Relaxed point defects in HgCdSeS (R3m)

Each is one defect in a periodic cell, named by the atoms that it adds and removes. Nearby atoms may have rearranged, and its site needn't be the most stable one. Unless it was free, the lattice is the bulk crystal's, which may come from another functional.

One Cd vacancy (Cd15Hg16S16Se16), relaxed in r2SCAN+rVV10:
63
Lattice="8.4789 -4.8953 -6.9273 0 9.7906 -6.9273 8.4789 4.8953 6.9273" pbc="T T T"
S 8.479 4.898 -11.214
Se 4.132 7.466 -8.044
Se 12.825 7.466 -8.044
Se 8.479 0.376 -7.853
Se 8.479 7.041 -7.943
Se 6.045 3.709 -7.817
Se 10.913 3.709 -7.817
Hg 8.479 3.315 -7.533
Hg 6.536 -1.167 -7.048
Hg 10.422 -1.167 -7.048
Hg 6.11 6.333 -6.783
Hg 10.848 6.333 -6.783
Hg 8.479 9.34 -6.751
Hg 4.347 1.869 -6.595
Hg 12.611 1.869 -6.595
S 6.397 -1.102 -4.442
S 10.561 -1.102 -4.442
S 6.432 6.137 -4.36
S 10.525 6.137 -4.36
S 2.095 6.161 -4.411
S 14.863 6.161 -4.411
S 4.225 9.863 -4.362
S 12.733 9.863 -4.362
S 8.479 9.782 -4.253
S 4.277 2.482 -4.209
S 12.681 2.482 -4.209
S 8.479 2.815 -3.666
Cd 4.286 5.073 -3.683
Cd 12.672 5.073 -3.683
Cd 8.479 -2.368 -3.634
Cd 6.315 8.531 -3.624
Cd 10.643 8.531 -3.624
Cd 2.166 8.584 -3.563
Cd 14.792 8.584 -3.563
Cd 6.401 1.244 -3.383
Cd 10.557 1.244 -3.383
Se 8.479 4.339 -2.007
Se 1.926 1.232 -0.998
Se 15.031 1.232 -0.998
Se 4.312 4.634 -1.035
Se 12.646 4.634 -1.035
Se 8.479 12.07 -1.031
Se 6.109 8.395 -0.929
Se 10.849 8.395 -0.929
Se 6.392 0.962 -0.785
Se 10.566 0.962 -0.785
Hg 6.686 3.514 -0.178
Hg 10.272 3.514 -0.178
Hg 8.479 7.962 -0.194
Hg 4.032 0.117 0.027
Hg 12.925 0.117 0.027
Hg 6.264 10.901 -0.044
Hg 10.693 10.901 -0.044
Hg 8.479 14.388 0.139
S 6.414 3.757 2.365
S 10.544 3.757 2.365
S 8.479 7.427 2.428
Cd 4.241 2.567 3.137
Cd 12.717 2.567 3.137
Cd 8.479 2.497 3.238
Cd 6.414 6.174 3.266
Cd 10.544 6.174 3.266
Cd 8.479 9.804 3.379

One S vacancy (Cd12Hg12S11Se12), loosely relaxed in r2SCAN+rVV10:
47
Lattice="-8.4789 2.4477 -6.9273 -2.1197 -8.5668 -6.9273 -10.5986 1.2238 6.9273" pbc="T T T"
Hg -10.602 -6.111 -12.231
Cd -10.606 -3.371 -10.539
Se -14.865 -3.68 -7.937
Se -10.632 -3.734 -7.946
Se -6.365 -3.674 -7.882
Se -3.891 -7.601 -7.787
Se -8.534 0.432 -7.786
Hg -10.476 -1.197 -7.201
Hg -17.094 -4.833 -7.111
Hg -12.823 -4.925 -6.855
Hg -8.488 -4.901 -6.871
S -4.268 -4.912 -4.545
S -10.579 -1.211 -4.536
S -6.389 -1.24 -4.546
S -12.701 2.46 -4.534
S -16.88 -4.895 -4.422
S -19.039 -1.159 -4.424
S -14.855 -1.232 -4.386
S -12.681 -4.883 -4.326
S -8.515 -4.916 -4.312
Cd -6.338 -6.143 -3.675
Cd -4.276 -2.468 -3.748
Cd -12.688 -2.397 -3.655
Cd -8.491 -2.415 -3.676
Cd -14.784 1.226 -3.656
Cd -10.644 1.2 -3.744
Cd -16.993 -2.467 -3.615
Cd -6.092 1.062 -3.607
Cd -14.796 -6.13 -3.511
Cd -10.613 -6.127 -3.405
Se -4.265 -2.457 -1.078
Se -10.519 1.271 -1.096
Se -8.5 -2.467 -1.012
Se -12.713 -2.413 -0.999
Se -14.811 1.212 -0.999
Se -6.431 1.227 -1.017
Se -10.938 -6.315 -0.744
Hg -14.851 -3.888 -0.308
Hg -17.16 0.098 -0.307
Hg -4.151 0.097 -0.268
Hg -10.614 -3.82 -0.19
Hg -6.356 -3.668 -0.013
Hg -12.664 0.036 -0.023
Hg -8.559 -0.078 0.069
S -12.698 0.012 2.538
S -8.454 0.028 2.598
Cd -10.587 -1.184 3.417

One Hg vacancy (Cd12Hg11S12Se12), relaxed in r2SCAN+rVV10:
47
Lattice="-8.4789 2.4477 -6.9273 -2.1197 -8.5668 -6.9273 -10.5986 1.2238 6.9273" pbc="T T T"
S -10.506 -6.13 -11.466
Cd -10.548 -3.797 -10.591
Se -14.959 -3.632 -7.94
Se -10.523 -3.51 -7.923
Se -6.257 -3.881 -7.839
Se -8.297 0.347 -7.813
Hg -12.679 -4.766 -7.111
Hg -6.587 -1.418 -7.009
Hg -8.566 -4.938 -6.905
Hg -14.79 -1.203 -6.86
Hg -10.266 -1.03 -6.93
Hg -16.604 -5.195 -6.613
S -4.181 -4.961 -4.453
S -12.719 -4.785 -4.517
S -19.04 -1.25 -4.403
S -6.331 -1.291 -4.401
S -10.541 -1.201 -4.378
S -8.537 -4.931 -4.328
S -14.826 -1.167 -4.321
S -12.626 2.435 -4.313
S -16.848 -4.961 -4.154
Cd -6.341 -6.077 -3.711
Cd -4.216 -2.516 -3.715
Cd -6.419 1.173 -3.706
Cd -10.723 -6.078 -3.59
Cd -8.458 -2.463 -3.605
Cd -16.946 -2.43 -3.578
Cd -12.668 -2.388 -3.636
Cd -10.378 1.248 -3.645
Cd -14.818 1.3 -3.566
Cd -14.616 -6.123 -3.461
Se -4.126 -2.537 -1.009
Se -12.725 -2.31 -0.986
Se -6.332 1.183 -0.997
Se -10.591 1.28 -0.975
Se -13.752 -6.388 -0.888
Se -11.335 -6.194 -0.937
Se -8.49 -2.515 -0.936
Se -14.921 1.161 -0.924
Hg -14.663 -3.976 -0.175
Hg -10.689 -3.729 -0.087
Hg -8.54 -0.028 0.028
Hg -12.708 0.093 0.121
Hg -4.592 -0.303 0.19
S -8.474 0.026 2.581
S -12.659 0 2.653
Cd -10.552 -1.311 3.442

One Hg vacancy (Cd12Hg11S12Se12, charge +2), relaxed in r2SCAN+rVV10:
47
Lattice="-8.4789 2.4477 -6.9273 -2.1197 -8.5668 -6.9273 -10.5986 1.2238 6.9273" pbc="T T T"
S -10.551 -6.132 -11.472
Cd -10.594 -3.823 -10.601
Se -3.903 -7.538 -7.896
Se -14.749 -3.556 -7.927
Se -10.397 -3.523 -7.929
Se -8.464 0.337 -7.894
Se -6.29 -3.665 -7.831
Hg -12.548 -4.81 -7.088
Hg -4.171 -4.964 -6.897
Hg -6.368 -1.172 -6.906
Hg -8.451 -4.918 -6.815
Hg -14.651 -1.16 -6.779
Hg -16.414 -5.065 -6.695
Hg -10.788 -1.252 -6.688
S -12.754 -4.852 -4.465
S -4.208 -4.941 -4.356
S -6.347 -1.237 -4.364
S -8.591 -5.008 -4.266
S -16.944 -4.897 -4.29
S -19.033 -1.275 -4.277
S -14.738 -1.216 -4.277
S -10.509 -1.183 -4.245
S -12.596 2.438 -4.248
Cd -10.802 -6.282 -3.902
Cd -4.196 -2.465 -3.779
Cd -6.371 -6.101 -3.667
Cd -8.43 -2.537 -3.68
Cd -6.45 1.242 -3.681
Cd -14.811 -6.144 -3.624
Cd -12.614 -2.471 -3.594
Cd -16.865 -2.442 -3.574
Cd -14.765 1.256 -3.619
Cd -10.381 1.305 -3.547
Se -4.128 -2.414 -1.076
Se -12.254 -7.115 -1.042
Se -8.299 -2.506 -1.007
Se -14.824 1.266 -0.968
Se -6.089 1.267 -1.008
Se -12.624 -2.527 -0.949
Se -10.492 1.232 -0.9
Hg -8.264 0.025 -0.17
Hg -12.673 -0.015 -0.045
Hg -4.276 -0.169 0.225
Hg -10.42 -3.188 0.252
S -8.423 -0.119 2.454
S -12.663 -0.01 2.517
Cd -10.57 -1.249 3.305

One Se vacancy (Cd12Hg12S12Se11), loosely relaxed in r2SCAN+rVV10:
47
Lattice="-8.4789 2.4477 -6.9273 -2.1197 -8.5668 -6.9273 -10.5986 1.2238 6.9273" pbc="T T T"
S -10.569 -6.059 -11.338
Cd -10.595 -3.642 -10.523
Se -14.973 -3.573 -7.917
Se -4.023 -7.405 -7.824
Se -6.394 -3.684 -7.847
Se -10.6 -3.505 -7.847
Se -8.469 0.456 -7.848
Hg -8.575 -5.013 -7.068
Hg -12.781 -4.771 -7.026
Hg -6.673 -1.219 -6.971
Hg -10.505 -1.003 -6.889
Hg -16.639 -5.178 -6.704
S -12.796 -4.852 -4.396
S -8.518 -4.909 -4.413
S -4.259 -4.906 -4.407
S -19.111 -1.179 -4.409
S -6.432 -1.236 -4.375
S -12.7 2.446 -4.375
S -17.002 -4.869 -4.26
S -14.857 -1.197 -4.315
S -10.595 -1.183 -4.343
Cd -10.676 -6.129 -4.118
Cd -6.375 -6.123 -3.68
Cd -4.295 -2.464 -3.697
Cd -8.523 -2.475 -3.573
Cd -17.038 -2.357 -3.583
Cd -12.725 -2.403 -3.562
Cd -6.453 1.203 -3.576
Cd -14.824 1.278 -3.609
Cd -10.53 1.283 -3.637
Cd -14.873 -6.143 -3.513
Se -4.236 -2.409 -1.009
Se -14.935 1.133 -0.952
Se -10.606 1.285 -0.959
Se -8.66 -2.762 -0.915
Se -12.537 -2.541 -0.942
Se -6.422 1.045 -0.908
Hg -11.963 -6.797 -0.097
Hg -10.593 -4.503 -0.123
Hg -14.769 -3.655 -0.107
Hg -8.661 -0.275 -0.08
Hg -12.709 -0.096 -0.033
Hg -4.112 0.076 -0.026
Hg -6.326 -3.534 0.075
S -12.763 0.017 2.544
S -8.517 -0.038 2.538
Cd -10.669 -1.235 3.368

One Se vacancy (Cd12Hg12S12Se11, charge +1, atomic moments summing to 0.6 μB), relaxed in r2SCAN+rVV10:
47
Lattice="-8.4789 2.4477 -6.9273 -2.1197 -8.5668 -6.9273 -10.5986 1.2238 6.9273" pbc="T T T"
S -10.519 -6.053 -11.242
Cd -10.623 -3.637 -10.415
Se -4.11 -7.398 -7.869
Se -14.963 -3.604 -7.923
Se -6.441 -3.61 -7.891
Se -8.424 0.505 -7.857
Se -10.608 -3.474 -7.783
Hg -8.564 -4.969 -7.06
Hg -4.4 -4.941 -6.962
Hg -12.775 -4.781 -7.026
Hg -6.656 -1.16 -6.923
Hg -10.447 -0.924 -6.929
Hg -16.574 -5.258 -6.731
S -12.741 -4.896 -4.407
S -8.476 -4.903 -4.419
S -4.244 -4.918 -4.392
S -14.811 -1.214 -4.361
S -10.559 -1.182 -4.379
S -6.409 -1.245 -4.362
S -12.67 2.437 -4.378
S -16.951 -4.903 -4.295
S -19.089 -1.225 -4.297
Cd -10.606 -6.164 -4.211
Cd -6.369 -6.138 -3.668
Cd -4.262 -2.461 -3.714
Cd -12.668 -2.433 -3.682
Cd -14.813 -6.179 -3.583
Cd -8.511 -2.476 -3.57
Cd -16.937 -2.414 -3.621
Cd -14.79 1.247 -3.633
Cd -6.365 1.176 -3.561
Cd -10.529 1.256 -3.638
Se -12.762 -2.569 -1.024
Se -4.239 -2.455 -1.032
Se -14.901 1.077 -0.978
Se -10.564 1.274 -0.968
Se -8.708 -2.765 -0.923
Se -6.407 1.094 -0.906
Hg -8.601 -0.285 -0.103
Hg -12.646 -0.108 -0.079
Hg -6.374 -3.554 0.026
Hg -4.185 -0.021 -0.007
Hg -12.257 -6.648 0.106
Hg -10.886 -4.112 0.089
S -8.476 -0.072 2.511
S -12.721 -0.023 2.5
Cd -10.627 -1.216 3.374

Cd in place of one Hg atom (Cd13Hg11S12Se12, charge +2), relaxed in r2SCAN+rVV10:
48
Lattice="-8.4789 2.4477 -6.9273 -2.1197 -8.5668 -6.9273 -10.5986 1.2238 6.9273" pbc="T T T"
S -10.557 -6.088 -11.13
Cd -10.578 -3.621 -10.47
Se -9.062 0.707 -8.074
Se -14.764 -3.766 -7.928
Se -6.407 -3.696 -7.863
Se -10.501 -3.568 -7.845
Hg -12.604 -4.874 -6.919
Hg -10.779 -1.138 -6.916
Hg -8.542 -4.929 -6.776
Hg -16.823 -4.877 -6.741
Cd -20.723 -4.586 -6.584
S -12.726 -4.945 -4.375
S -14.842 -1.222 -4.409
S -10.627 -1.201 -4.397
S -12.716 2.423 -4.392
S -4.254 -4.95 -4.341
S -8.5 -4.901 -4.278
S -6.424 -1.201 -4.345
S -16.892 -4.901 -4.233
S -19.052 -1.165 -4.237
Cd -14.798 -6.293 -3.802
Cd -12.743 -2.484 -3.757
Cd -14.883 1.225 -3.75
Cd -6.405 -6.167 -3.646
Cd -10.633 -6.137 -3.586
Cd -8.555 -2.453 -3.645
Cd -4.268 -2.453 -3.616
Cd -16.907 -2.417 -3.587
Cd -10.609 1.222 -3.633
Cd -6.31 1.225 -3.551
Se -12.644 -2.587 -1.082
Se -1.81 0.351 -1.148
Se -14.911 1.352 -1.078
Se -4.471 -2.587 -1.016
Se -8.515 -2.326 -1
Se -10.547 1.254 -0.996
Se -10.352 -5.976 -0.945
Se -6.224 1.265 -0.923
Hg -12.752 -0.03 -0.394
Hg -6.644 -3.838 -0.012
Hg -4.287 -0.217 0.022
Hg -8.401 0.098 0.017
Hg -10.503 -3.557 0.182
Hg -14.774 -3.268 0.161
Hg -16.578 -0.141 0.158
S -12.868 -0.083 2.235
S -8.529 0.019 2.558
Cd -10.736 -1.106 3.123

Cd in place of one Hg atom (Cd26Hg24S25Se25), relaxed in r2SCAN+rVV10:
100
Lattice="-10.5986 -6.1191 6.9273 0 12.2383 6.9273 -10.5986 6.1191 -6.9273" pbc="T T T"
Cd -10.589 6.123 -6.91
S -10.591 6.123 -4.383
Cd -12.71 4.9 -3.628
Cd -8.474 4.893 -3.632
Cd -10.598 8.571 -3.632
Se -19.093 1.215 -0.979
Se -14.845 1.221 -0.983
Se -10.601 1.223 -0.986
Se -6.359 1.219 -0.989
Se -2.108 1.19 -0.98
Se -16.966 4.892 -0.983
Se -12.721 4.895 -0.981
Se -8.481 4.894 -0.985
Se -4.243 4.888 -0.987
Se -14.841 8.566 -0.986
Se -10.602 8.57 -0.985
Se -6.361 8.568 -0.986
Se -12.724 12.244 -0.989
Se -8.488 12.245 -0.987
Se -10.625 15.939 -0.98
Hg -2.138 3.634 -0.013
Hg -14.846 3.667 0.002
Hg -10.602 3.667 0.004
Hg -6.366 3.661 0.002
Hg -12.723 7.342 0.004
Hg -8.484 7.34 0
Hg -4.245 7.334 -0.002
Hg -10.61 11.016 0
Hg -6.371 11.015 -0.003
Hg -8.52 14.694 -0.012
S -2.118 3.671 2.547
S -4.24 7.341 2.55
S -6.362 11.015 2.549
S -8.479 14.688 2.548
S -16.955 0.002 2.552
S -12.717 0.001 2.554
S -8.477 0.001 2.555
S -4.236 0 2.557
S -19.076 3.674 2.552
S -14.836 3.674 2.555
S -10.597 3.673 2.556
S -6.359 3.67 2.554
S -16.957 7.344 2.554
S -12.717 7.345 2.556
S -8.48 7.343 2.553
S -14.837 11.016 2.554
S -10.601 11.017 2.553
S -12.718 14.69 2.556
Cd -14.837 -1.226 3.291
Cd -10.599 -1.224 3.295
Cd -6.36 -1.224 3.295
Cd -16.958 2.449 3.292
Cd -12.718 2.448 3.295
Cd -8.48 2.447 3.297
Cd -4.237 2.449 3.292
Cd -19.08 6.121 3.292
Cd -14.838 6.12 3.295
Cd -10.6 6.119 3.297
Cd -6.361 6.118 3.291
Cd -2.121 6.116 3.288
Cd -16.958 9.79 3.294
Cd -12.72 9.791 3.297
Cd -8.482 9.791 3.29
Cd -4.241 9.79 3.28
Cd -14.839 13.462 3.295
Cd -10.598 13.464 3.292
Cd -6.363 13.462 3.287
Se -10.615 -1.229 5.943
Se -12.723 2.446 5.943
Se -8.487 2.441 5.946
Se -14.843 6.117 5.943
Se -10.604 6.117 5.945
Se -6.366 6.111 5.941
Se -16.97 9.781 5.943
Se -12.728 9.788 5.946
Se -8.491 9.789 5.941
Se -4.261 9.781 5.933
Hg -8.494 -2.449 6.924
Hg -10.609 1.213 6.932
Hg -6.365 1.219 6.929
Hg -12.726 4.89 6.931
Hg -8.489 4.887 6.932
Hg -4.244 4.891 6.929
Hg -14.851 8.561 6.932
Hg -10.61 8.56 6.933
Hg -6.382 8.553 6.932
Hg -2.145 8.566 6.933
Hg -16.965 12.226 6.924
Hg -12.724 12.234 6.929
Hg -8.483 12.234 6.929
Hg -4.251 12.22 6.933
S -10.599 1.229 9.484
S -12.718 4.896 9.479
S -8.479 4.895 9.484
S -14.835 8.565 9.485
S -10.599 8.567 9.485
S -6.361 8.566 9.484
Cd -10.599 3.673 10.228
Cd -12.717 7.341 10.227
Cd -8.48 7.342 10.227

Hg in place of one Cd atom (Cd11Hg13S12Se12, charge +2), relaxed in r2SCAN+rVV10:
48
Lattice="-8.4789 2.4477 -6.9273 -2.1197 -8.5668 -6.9273 -10.5986 1.2238 6.9273" pbc="T T T"
S -10.53 -6.089 -11.367
Cd -10.534 -3.677 -10.524
Se -14.904 -3.487 -7.963
Se -6.298 -3.636 -7.948
Se -10.536 -3.497 -7.874
Se -8.492 0.13 -7.94
Se -4.522 -7.255 -7.707
Hg -12.698 -4.817 -7.668
Hg -8.431 -4.962 -7.286
Hg -2.311 -8.413 -6.983
Hg -16.491 -5.098 -6.75
Hg -6.667 -1.334 -6.784
Hg -10.582 -1.013 -6.827
Hg -14.669 -1.075 -6.744
S -8.299 -4.856 -4.606
S -19.049 -1.253 -4.445
Hg -9.821 -6.659 -4.251
S -16.879 -4.894 -4.304
S -4.143 -4.864 -4.328
S -14.686 -1.37 -4.275
S -6.367 -1.26 -4.31
S -10.556 -1.238 -4.312
S -12.675 2.428 -4.256
Cd -6.255 -6.093 -3.714
Cd -16.932 -2.41 -3.665
Cd -4.198 -2.425 -3.657
Cd -6.324 1.21 -3.68
S -12.373 -5.128 -3.564
Cd -8.486 -2.499 -3.573
Cd -14.717 1.068 -3.566
Cd -10.496 1.221 -3.623
Cd -14.799 -6.097 -3.352
Cd -12.568 -2.545 -3.427
Se -11.199 -5.803 -1.739
Se -8.48 -2.775 -0.957
Se -4.207 -2.358 -0.991
Se -6.538 1.119 -1.029
Se -10.716 1.208 -0.952
Se -15.157 1.3 -0.969
Se -12.765 -2.17 -0.846
Hg -8.7 -0.297 -0.283
Hg -10.828 -3.706 -0.035
Hg -14.753 -3.586 0.044
Hg -13.021 0.305 0.114
Hg -4.527 -0.018 0.183
S -8.415 -0.342 2.375
S -12.707 0.108 2.613
Cd -10.667 -1.26 3.266

Hg in place of one Cd atom (Cd24Hg26S25Se25), relaxed in r2SCAN+rVV10:
100
Lattice="-10.5986 -6.1191 6.9273 0 12.2383 6.9273 -10.5986 6.1191 -6.9273" pbc="T T T"
S -10.604 6.121 -4.368
Cd -12.725 4.899 -3.628
Cd -8.483 4.899 -3.632
Cd -10.609 8.565 -3.617
Se -19.083 1.22 -0.981
Se -14.842 1.221 -0.982
Se -10.604 1.226 -0.985
Se -6.365 1.227 -0.985
Se -2.128 1.222 -0.979
Se -16.971 4.889 -0.98
Se -12.732 4.904 -0.979
Se -8.487 4.9 -0.984
Se -4.247 4.896 -0.983
Se -14.859 8.573 -0.983
Se -10.629 8.558 -0.973
Se -6.372 8.57 -0.982
Se -12.728 12.24 -0.979
Se -8.496 12.237 -0.981
Se -10.605 15.912 -0.987
Hg -16.965 -0.004 0.004
Hg -12.724 -0.001 0.007
Hg -8.487 0 0.003
Hg -4.251 -0.003 0.006
Hg -0.009 -0.004 0.008
Hg -19.093 3.662 0.011
Hg -14.849 3.665 0.004
Hg -10.613 3.676 -0.01
Hg -6.371 3.671 0.002
Hg -2.133 3.666 0.01
Hg -12.762 7.34 0.035
Hg -8.502 7.347 -0.004
Hg -4.255 7.341 0.002
Hg -10.613 11.001 0.004
Hg -6.379 11.012 0.009
Hg -8.488 14.685 0.001
S -10.604 3.658 2.543
S -8.463 7.359 2.547
S -16.961 0.004 2.556
S -12.721 0.005 2.559
S -8.481 -0.001 2.555
S -4.246 0.002 2.558
S -19.089 3.671 2.564
S -14.846 3.677 2.557
S -6.362 3.676 2.554
S -2.125 3.674 2.562
S -16.968 7.346 2.556
S -4.238 7.35 2.555
S -12.737 7.357 2.572
S -14.838 11.018 2.56
S -10.599 11.02 2.558
S -6.36 11.02 2.56
S -12.72 14.692 2.558
S -8.48 14.692 2.553
Cd -14.842 -1.219 3.295
Cd -10.603 -1.217 3.301
Cd -6.365 -1.227 3.296
Cd -16.966 2.45 3.297
Cd -8.48 2.448 3.29
Cd -4.246 2.448 3.295
Cd -12.729 2.453 3.297
Cd -19.087 6.119 3.298
Cd -14.854 6.12 3.302
Hg -10.589 6.116 3.303
Cd -6.355 6.122 3.294
Cd -2.124 6.121 3.299
Cd -16.962 9.794 3.292
Cd -12.716 9.805 3.309
Cd -8.482 9.799 3.302
Cd -4.242 9.796 3.297
Cd -14.84 13.464 3.297
Cd -10.601 13.468 3.295
Cd -6.362 13.468 3.294
Se -8.494 2.443 5.939
Se -12.728 2.451 5.944
Se -14.857 6.127 5.95
Se -6.371 6.119 5.943
Se -16.964 9.792 5.941
Se -8.483 9.791 5.949
Se -4.245 9.791 5.946
Se -10.609 -1.226 5.95
Se -10.618 6.129 5.969
Se -12.715 9.792 5.954
Hg -10.615 1.219 6.935
Hg -6.378 1.215 6.932
Hg -12.75 4.893 6.932
Hg -8.497 4.887 6.917
Hg -4.253 4.898 6.936
Hg -14.843 8.576 6.931
Hg -6.365 8.56 6.932
Hg -2.126 8.566 6.932
Hg -10.596 8.573 6.955
S -10.604 1.228 9.486
S -12.721 4.902 9.486
S -8.48 4.897 9.477
S -14.839 8.573 9.483
S -10.599 8.571 9.5
S -6.361 8.566 9.484
Cd -10.601 3.678 10.218
Cd -12.725 7.345 10.227
Cd -8.479 7.337 10.225
